Relaxed structures: WSeTe on ZrS2

In the stack, the two sheets are strained by up to about 3% to share a cell.

The stack (S24Se13Te13W13Zr12), relaxed in r2SCAN+rVV10:
75
Lattice="12.5384 0 0 -6.2692 10.8586 0 0 0 23.9274" pbc="T T F"
S 2.09 -0.001 6.973
S 8.36 0.001 6.973
S -1.045 1.81 6.973
S 5.224 1.81 6.974
S 2.091 3.618 6.973
S 8.358 3.618 6.974
S -1.045 5.428 6.973
S 5.226 5.43 6.973
S -4.181 7.24 6.973
S 2.09 7.241 6.973
S -1.047 9.048 6.973
S 5.224 9.049 6.973
Zr 0 0 8.439
Zr 6.269 0 8.437
Zr 3.134 1.809 8.441
Zr 9.404 1.81 8.44
Zr 0 3.619 8.439
Zr 6.269 3.619 8.44
Zr -3.135 5.43 8.437
Zr 3.135 5.429 8.436
Zr 0 7.239 8.439
Zr 6.27 7.239 8.441
Zr -3.135 9.049 8.441
Zr 3.135 9.049 8.44
S 4.176 -0.001 9.916
S 10.447 0.001 9.917
S 1.049 1.81 9.915
S 7.313 1.811 9.918
S -2.087 3.614 9.912
S 4.183 3.622 9.914
S 1.046 5.429 9.902
S 7.314 5.429 9.917
S -2.092 7.236 9.91
S 4.18 7.245 9.91
S -5.225 9.048 9.918
S 1.041 9.049 9.908
Te 5.618 0.45 13.475
Te 8.991 1.284 13.474
Te -0.178 2.121 13.477
Te 3.2 2.952 13.478
Te 6.579 3.788 13.474
Te -2.586 4.629 13.478
Te 0.79 5.46 13.487
Te 4.168 6.289 13.481
Te 7.545 7.13 13.474
Te -1.616 7.97 13.482
Te 1.761 8.8 13.483
Te 5.134 9.634 13.475
Te -4.03 10.473 13.473
W 0.31 0.171 15.311
W 3.686 1.005 15.312
W 7.062 1.841 15.313
W 10.435 2.677 15.313
W 1.273 3.51 15.314
W 4.651 4.344 15.315
W 8.025 5.182 15.313
W -1.138 6.018 15.316
W 2.24 6.852 15.316
W 5.616 7.687 15.312
W -3.549 8.523 15.312
W -0.171 9.36 15.315
W 3.205 10.194 15.314
Se 5.615 0.449 16.904
Se 8.99 1.283 16.904
Se -0.173 2.119 16.904
Se 3.203 2.954 16.905
Se 6.579 3.789 16.904
Se -2.584 4.625 16.905
Se 0.792 5.459 16.905
Se 4.169 6.295 16.905
Se 7.543 7.131 16.903
Se -1.619 7.967 16.904
Se 1.757 8.802 16.905
Se 5.133 9.636 16.903
Se -4.03 10.472 16.903
